Relaxed crystal structures

KNbOI4 (C2), relaxed in r2SCAN+rVV10:
{"group": "C2", "cell": {"a": 14.484, "b": 4.079, "c": 8.121, "beta": 106.6}, "sites": [["K", "2a", 0, 0, 0], ["Nb", "2b", 0, 0.5727, 0.5], ["O", "2b", 0, 0.004, 0.5], ["I", "4c", 0.1411, 0.4973, 0.332], ["I", "4c", 0.1442, 0.4984, 0.8108]]}

NbO2Cl (P21/m), relaxed in r2SCAN+rVV10:
{"group": "P2_1/m", "cell": {"a": 3.961, "b": 3.815, "c": 9.837, "beta": 101.19}, "sites": [["Nb", "2e", 0.1393, 0.25, 0.1379], ["O", "2e", 0.9505, 0.25, 0.9137], ["O", "2e", 0.5833, 0.25, 0.1328], ["Cl", "2e", 0.1868, 0.25, 0.3736]]}

NbReO4Cl4 (Amm2), relaxed in r2SCAN+rVV10:
{"group": "Amm2", "cell": {"a": 5.444, "b": 13.97, "c": 5.468}, "sites": [["Re", "2a", 0, 0, 0], ["Nb", "2b", 0.5, 0, 0.5165], ["O", "4c", 0.2403, 0, 0.2087], ["O", "4c", 0.242, 0, 0.7286], ["Cl", "4d", 0, 0.1622, 0.9508], ["Cl", "4e", 0.5, 0.1636, 0.4232]]}

NbTcO4Cl4 (Amm2), relaxed in r2SCAN+rVV10:
{"group": "Amm2", "cell": {"a": 5.465, "b": 13.808, "c": 5.49}, "sites": [["Tc", "2a", 0, 0, 0], ["Nb", "2b", 0.5, 0, 0.5161], ["O", "4c", 0.2394, 0, 0.2012], ["O", "4c", 0.2436, 0, 0.721], ["Cl", "4d", 0, 0.1631, 0.9407], ["Cl", "4e", 0.5, 0.1642, 0.3998]]}

TcO3Cl (R3m), relaxed in r2SCAN+rVV10:
{"group": "R3m", "cell": {"a": 7.748, "c": 5.727}, "sites": [["Tc", "3a", 0, 0, 0], ["Cl", "3a", 0, 0, 0.3871], ["O", "9b", 0.1172, 0.8828, 0.8973]]}

NbReO4Cl4 (C2), relaxed in r2SCAN+rVV10:
{"group": "C2", "cell": {"a": 14.521, "b": 3.956, "c": 7.589, "beta": 106.07}, "sites": [["Re", "2a", 0, 0.04, 0], ["O", "2a", 0, 0.4708, 0], ["Nb", "2b", 0, 0.0036, 0.5], ["O", "2b", 0, 0.4509, 0.5], ["O", "4c", 0.0008, 0.9683, 0.2342], ["Cl", "4c", 0.161, 0.941, 0.0837], ["Cl", "4c", 0.1667, 0.9267, 0.5912]]}

NbReO4Cl4 (Cm), relaxed in r2SCAN+rVV10:
{"group": "Cm", "cell": {"a": 5.395, "b": 14.031, "c": 5.379, "beta": 90.39}, "sites": [["Nb", "2a", 0, 0, 0], ["Re", "2a", 0.4825, 0, 0.4881], ["O", "2a", 0.1723, 0, 0.2978], ["O", "2a", 0.2535, 0, 0.7821], ["O", "2a", 0.6521, 0, 0.2153], ["O", "2a", 0.7319, 0, 0.6958], ["Cl", "4b", 0.4087, 0.3369, 0.9913], ["Cl", "4b", 0.4353, 0.1615, 0.5019]]}

NbReO4Br4 (C2), relaxed in r2SCAN+rVV10:
{"group": "C2", "cell": {"a": 15.7, "b": 3.947, "c": 7.521, "beta": 105.02}, "sites": [["Re", "2a", 0, 0.072, 0], ["O", "2a", 0, 0.5057, 0], ["Nb", "2b", 0, 0.9198, 0.5], ["O", "2b", 0, 0.4715, 0.5], ["O", "4c", -0.0001, 0.9926, 0.2361], ["Br", "4c", 0.1595, 0.9825, 0.0875], ["Br", "4c", 0.1651, 0.9846, 0.5896]]}

NbMoO3Cl5 (Cm), relaxed in r2SCAN+rVV10:
{"group": "Cm", "cell": {"a": 5.807, "b": 13.336, "c": 6.067, "beta": 101.2}, "sites": [["Mo", "2a", 0, 0, 0], ["Nb", "2a", 0.4288, 0, 0.586], ["O", "2a", 0.2039, 0, 0.2496], ["O", "2a", 0.1621, 0, 0.7895], ["O", "2a", 0.6585, 0, 0.8292], ["Cl", "2a", 0.7166, 0, 0.3627], ["Cl", "4b", 0.9218, 0.1673, 1.018], ["Cl", "4b", 0.3302, 0.1683, 0.561]]}

NbReO5Cl2 (Cm), relaxed in r2SCAN+rVV10:
{"group": "Cm", "cell": {"a": 5.384, "b": 5.428, "c": 11.31, "beta": 103.94}, "sites": [["O", "2a", 0, 0, 0], ["Re", "2a", 0.994, 0, 0.8466], ["O", "4b", 0.2086, 0.2397, 0.84], ["Cl", "2a", 0.8065, 0, 0.6408], ["Nb", "2a", 0.0719, 0, 0.2095], ["O", "4b", 0.3296, 0.2467, 0.1829], ["Cl", "2a", 0.1897, 0, 0.4182]]}

NbReO5Cl2 (P1), relaxed in r2SCAN+rVV10:
{"group": "P1", "cell": {"a": 5.242, "b": 5.21, "c": 7.004, "alpha": 92.96, "beta": 107.34, "gamma": 89.45}, "sites": [["Re", "1a", 0.053, 0.005, 0.067], ["O", "1a", 0.1302, -0.0456, 0.3119], ["O", "1a", 0.222, 0.2901, 0.0556], ["O", "1a", 0.7294, 0.1852, 0.0025], ["O", "1a", 0.7949, 0.7159, -0.0421], ["O", "1a", 0.2727, 0.8062, -0.0242], ["Nb", "1a", 0.5347, 0.5015, -0.0162], ["Cl", "1a", 0.6607, 0.5766, 0.3337], ["Cl", "1a", 0.2871, 0.4074, 0.6539]]}

NbReO4Cl4 (Cm), relaxed in HSE06+D3:
{"group": "Cm", "cell": {"a": 5.458, "b": 13.841, "c": 5.426, "beta": 90.22}, "sites": [["Nb", "2a", 0, 0, 0], ["Re", "2a", 0.4802, 0, 0.4945], ["O", "2a", 0.191, 0, 0.2737], ["O", "2a", 0.224, 0, 0.7596], ["O", "2a", 0.6693, 0, 0.2434], ["O", "2a", 0.7014, 0, 0.7201], ["Cl", "4b", 0.3993, 0.3368, 0.9957], ["Cl", "4b", 0.4241, 0.1622, 0.5014]]}

NbReO4Cl4 (Cm), relaxed in r2SCAN:
{"group": "Cm", "cell": {"a": 5.473, "b": 14.555, "c": 5.446, "beta": 90.38}, "sites": [["Nb", "2a", 0, 0, 0], ["Re", "2a", 0.4816, 0, 0.4936], ["O", "2a", 0.1896, 0, 0.2795], ["O", "2a", 0.2314, 0, 0.765], ["O", "2a", 0.6686, 0, 0.2385], ["O", "2a", 0.7097, 0, 0.7173], ["Cl", "4b", 0.4065, 0.3429, 0.9962], ["Cl", "4b", 0.432, 0.1557, 0.5029]]}
